Relaxed point defects in Ca4Pd3Cu (Pmm2)

Each is one defect in a periodic cell, named by the atoms that it adds and removes. Nearby atoms may have rearranged, and its site needn't be the most stable one. Unless it was free, the lattice is the bulk crystal's, which may come from another functional.

One interstitial S atom (Ca32Cu8Pd24S), relaxed in r2SCAN with the lattice free:
65
Lattice="-7.9554 -8.6898 -0.0555 7.8802 0 -10.8085 15.7603 -17.3797 -21.6171" pbc="T T T"
Pd 21.77 -17.351 -30.184
Pd 17.764 -21.496 -29.987
Ca 13.846 -21.745 -27.02
Ca 17.746 -17.317 -26.934
Pd 11.872 -23.899 -26.386
Pd 15.707 -19.414 -26.259
Pd 11.887 -21.736 -24.636
Pd 15.71 -17.252 -24.486
Ca 9.992 -23.899 -24.054
Ca 9.793 -19.628 -24.041
Ca 13.777 -19.506 -23.991
Cu 15.401 -15.209 -22.86
Ca 7.853 -17.398 -21.649
Ca 11.885 -17.353 -21.644
Ca 11.885 -13.065 -21.644
Ca 7.993 -21.593 -21.493
Cu 13.969 -15.209 -20.87
Cu 9.917 -19.461 -20.758
Cu 9.852 -15.209 -20.819
Cu 13.808 -10.861 -20.714
Pd 9.875 -17.309 -19.396
Pd 9.875 -13.109 -19.396
Pd 13.89 -13.066 -19.375
Pd 13.777 -8.674 -19.376
Ca 7.873 -19.438 -18.49
Ca 7.836 -15.209 -18.52
Ca 11.911 -15.209 -18.526
Ca 11.859 -10.96 -18.467
Ca 5.798 -17.353 -16.245
Ca 5.798 -13.064 -16.245
Ca 9.818 -8.828 -16.179
Ca 9.866 -13.101 -16.125
Pd 3.632 -15.209 -15.716
Pd 3.943 -19.62 -15.554
Pd 7.816 -15.209 -15.492
Pd 7.827 -11.004 -15.451
Pd 3.751 -17.442 -13.898
Pd 3.751 -12.975 -13.898
Pd 7.891 -8.746 -13.831
Pd 7.83 -13.165 -13.677
Ca 5.457 -15.209 -13.517
Ca 1.839 -15.209 -13.262
Ca 5.897 -10.911 -13.182
Ca 1.912 -10.79 -13.232
Ca 5.98 -6.519 -13.222
Ca -0.027 -13.019 -10.84
Ca 3.91 -8.667 -10.774
Ca 3.91 -4.371 -10.774
Ca 0.113 -8.825 -10.685
S 2.003 -6.519 -10.376
Cu 2.037 -10.956 -9.949
Cu 5.982 -6.519 -9.946
Cu 5.927 -2.177 -9.906
Pd 5.897 -4.364 -8.567
Pd 2.003 -8.921 -8.37
Ca 0.152 -6.519 -7.829
Ca 3.809 -6.519 -7.822
Ca -0.007 -10.979 -7.681
Ca 3.979 -2.078 -7.659
Ca -1.914 -8.673 -5.403
Ca 1.938 -4.21 -5.371
Pd 0.084 -6.519 -4.756
Pd -3.937 -10.798 -4.745
Pd -3.874 -8.681 -3.019
Pd 0.011 -4.292 -3.022
